Relaxed structures: Na3CrH6

In Na3CrH6, every Cr atom was replaced by V or Mn. Each began in the structure of Na3CrH6, and the atoms and the lattice relaxed within its symmetry.

Na3CrH6 (R-3), spin-polarized, relaxed in B3PW91 (VASP):
{"group": "R-3", "cell": {"a": 5.476, "c": 13.257}, "sites": [["Cr", "3b", 0, 0, 0.5], ["H", "18f", 0.0494, 0.6012, 0.2415], ["Na", "3a", 0, 0, 0], ["Na", "6c", 0, 0, 0.2548]]}

Na3CrH6 (R-3), spin-polarized, relaxed in HSE06 (our DFT code):
{"group": "R-3", "cell": {"a": 5.45, "c": 13.181}, "sites": [["Cr", "3b", 0, 0, 0.5], ["H", "18f", 0.0485, 0.602, 0.242], ["Na", "3a", 0, 0, 0], ["Na", "6c", 0, 0, 0.2551]]}

Na3CrH6 (R-3), spin-polarized, relaxed in vdW-DF-cx (SIESTA):
{"group": "R-3", "cell": {"a": 5.473, "c": 13.26}, "sites": [["Cr", "3b", 0, 0, 0.5], ["H", "18f", 0.0478, 0.5961, 0.2412], ["Na", "3a", 0, 0, 0], ["Na", "6c", 0, 0, 0.2523]]}

Na3VH6 (R-3), spin-polarized, unstable to distortion according to a learned potential, relaxed in PBEsol (our DFT code):
{"group": "R-3", "cell": {"a": 5.496, "c": 13.292}, "sites": [["H", "18f", 0.0443, 0.603, 0.2435], ["Na", "3a", 0, 0, 0], ["Na", "6c", 0, 0, 0.2547], ["V", "3b", 0, 0, 0.5]]}

Na3VH6 (R-3), spin-polarized, unstable to distortion according to a learned potential, relaxed in HSE06 (our DFT code):
{"group": "R-3", "cell": {"a": 5.533, "c": 13.312}, "sites": [["H", "18f", 0.0456, 0.607, 0.2434], ["Na", "3a", 0, 0, 0], ["Na", "6c", 0, 0, 0.2577], ["V", "3b", 0, 0, 0.5]]}

Na3MnH6 (R-3), spin-polarized, relaxed in PBEsol (our DFT code):
{"group": "R-3", "cell": {"a": 5.325, "c": 12.871}, "sites": [["H", "18f", 0.052, 0.577, 0.2409], ["Mn", "3b", 0, 0, 0.5], ["Na", "3a", 0, 0, 0], ["Na", "6c", 0, 0, 0.2529]]}

Na3MnH6 (R-3), spin-polarized, relaxed in B3PW91 (VASP):
{"group": "R-3", "cell": {"a": 5.372, "c": 13.063}, "sites": [["H", "18f", 0.0492, 0.5851, 0.2382], ["Mn", "3b", 0, 0, 0.5], ["Na", "3a", 0, 0, 0], ["Na", "6c", 0, 0, 0.2499]]}

Na3MnH6 (R-3), spin-polarized, relaxed in vdW-DF-cx (SIESTA):
{"group": "R-3", "cell": {"a": 5.382, "c": 13.04}, "sites": [["H", "18f", 0.0524, 0.5772, 0.2403], ["Mn", "3b", 0, 0, 0.5], ["Na", "3a", 0, 0, 0], ["Na", "6c", 0, 0, 0.2521]]}

Na3VH6 (R-3), held on the lattice of Na3CrH6, spin-polarized, relaxed in r2SCAN (our DFT code):
{"group": "R-3", "cell": {"a": 5.437, "c": 13.126}, "sites": [["H", "18f", 0.0413, 0.6041, 0.2439], ["Na", "3a", 0, 0, 0], ["Na", "6c", 0, 0, 0.2561], ["V", "3b", 0, 0, 0.5]]}

Na3VH6 (R-3), held on the lattice of Na3CrH6, spin-polarized, relaxed in PBEsol (our DFT code):
{"group": "R-3", "cell": {"a": 5.42, "c": 13.083}, "sites": [["H", "18f", 0.0414, 0.6017, 0.244], ["Na", "3a", 0, 0, 0], ["Na", "6c", 0, 0, 0.2537], ["V", "3b", 0, 0, 0.5]]}

Na3VH6 (R-3), held on the lattice of Na3CrH6, spin-polarized, relaxed in HSE06 (our DFT code):
{"group": "R-3", "cell": {"a": 5.45, "c": 13.181}, "sites": [["H", "18f", 0.0422, 0.6048, 0.2436], ["Na", "3a", 0, 0, 0], ["Na", "6c", 0, 0, 0.2563], ["V", "3b", 0, 0, 0.5]]}
